Relaxed surfaces of CaLiP (F-43m)

Miller indices refer to the conventional cell with roughly a = 6.6 Å. A slab's termination, or an adsorbate's site, needn't be the most stable one. Unless it was free, the lattice is the bulk crystal's, which may come from another functional.

A (111) slab (4 Ca, 4 Li and 4 P atoms), relaxed in r2SCAN with the first 6 atoms held:
12
Lattice="4.5889 0 0 -2.2945 3.9741 0 0 0 28.134" pbc="T T F"
Li 2.294 1.325 11.257
P 0 0 12.194
Ca 0 2.649 13.13
Li 0 0 15.004
P 0 2.649 15.94
Ca 2.294 1.325 16.877
Li 0 2.649 7.631
P 2.294 1.325 8.468
Ca 0 0 9.361
Li 0 2.649 18.676
P 2.294 1.325 19.74
Ca 0 0 20.625

A (110) slab (7 Ca, 7 Li and 7 P atoms), relaxed in r2SCAN:
21
Lattice="4.5889 0 0 0 6.4898 0 0 0 28.7868" pbc="T T F"
Ca 0 0.065 7.456
P 2.294 1.636 7.621
Li 0 3 7.793
Li 2.294 0.066 9.731
P 0 4.903 9.715
Ca 2.294 3.289 9.86
P 2.294 1.631 12.129
Ca 0 6.485 12.062
Li 0 3.207 12.152
Li 2.294 0.05 14.393
Ca 2.294 3.281 14.393
P 0 4.892 14.393
Li 0 3.207 16.634
P 2.294 1.631 16.658
Ca 0 6.485 16.725
Ca 2.294 3.289 18.926
Li 2.294 0.066 19.056
P 0 4.903 19.072
Li 0 3 20.994
P 2.294 1.636 21.166
Ca 0 0.065 21.331

A (331) slab (10 Ca, 10 Li and 10 P atoms), relaxed in r2SCAN with the first 12 atoms held:
30
Lattice="4.5889 0 0 2.2945 10.0014 0 0 0 29.1641" pbc="T T F"
Li 4.589 4.211 11.977
P 2.294 2.632 12.349
Ca 4.589 1.053 12.721
Li 2.294 7.896 13.465
P 4.589 6.317 13.838
Ca 2.294 4.737 14.21
Li 2.294 1.579 14.954
P 0 0 15.326
Ca 4.589 8.422 15.699
Li 4.589 5.264 16.443
P 2.294 3.685 16.815
Ca 4.589 2.106 17.188
Li 4.589 3.182 7.685
P 2.294 1.612 7.982
Ca 4.589 0.124 8.212
Li 2.294 6.6 9.214
P 4.589 5.29 9.408
Ca 2.294 3.688 9.767
Li 2.294 0.558 10.41
P 2.294 8.957 10.821
Ca 4.589 7.394 11.197
Li 2.294 8.98 17.907
P 4.589 7.444 18.408
Ca 2.294 5.821 18.624
Li 2.294 2.759 19.38
P 4.589 1.077 19.83
Ca 4.589 9.584 20.142
Li 4.589 6.009 20.72
P 2.294 4.694 21.186
Ca 4.589 3.185 21.638

A (211) slab (20 Ca, 20 Li and 20 P atoms), relaxed in r2SCAN with the first 18 atoms held:
60
Lattice="9.1779 0 0 0 11.2406 0 0 0 28.2672" pbc="T T F"
Ca 2.294 0 12.809
Ca 6.883 0 12.809
Li 2.294 5.62 12.809
Li 6.883 5.62 12.809
P 2.294 8.43 12.809
P 6.883 8.43 12.809
Li 0 1.873 14.134
Li 4.589 1.873 14.134
P 0 4.684 14.134
P 4.589 4.684 14.134
Ca 0 7.494 14.134
Ca 4.589 7.494 14.134
P 2.294 0.937 15.458
P 6.883 0.937 15.458
Ca 2.294 3.747 15.458
Ca 6.883 3.747 15.458
Li 2.294 9.367 15.458
Li 6.883 9.367 15.458
Ca 6.883 3.368 7.547
P 6.883 0.769 7.671
Li 6.883 9.268 7.747
P 4.685 8.391 8.915
P 9.082 8.391 8.915
Ca 4.62 11.094 8.852
Ca 9.147 11.094 8.852
Li 0.133 5.841 9.032
Li 4.456 5.841 9.032
P 6.883 4.62 9.959
P 2.294 4.726 10.147
Ca 2.294 7.649 10.065
Li 6.883 1.742 10.158
Ca 6.883 7.452 10.204
Li 2.294 2.151 10.535
P 0.032 0.976 11.441
P 4.557 0.976 11.441
Ca 4.62 3.797 11.44
Ca 9.146 3.797 11.44
Li 4.612 9.275 11.472
Li 9.155 9.275 11.472
Ca 0.063 0.062 16.811
Ca 4.526 0.062 16.811
Li 0.157 5.715 16.759
Li 4.432 5.715 16.759
P 0.053 8.45 16.787
P 4.535 8.45 16.787
Ca 6.883 7.407 17.945
P 2.294 4.882 18.04
Ca 2.294 7.613 18.205
Li 6.883 1.595 18.307
P 6.883 4.564 18.272
Ca 0.163 3.457 19.119
Ca 4.426 3.457 19.119
Li 5.07 9.486 19.261
Li 8.697 9.486 19.261
P 4.718 0.755 19.54
P 9.049 0.755 19.54
Li 2.294 0.596 19.716
Li 6.883 6.038 20.479
P 6.883 8.404 20.516
Ca 6.883 11.078 21.061
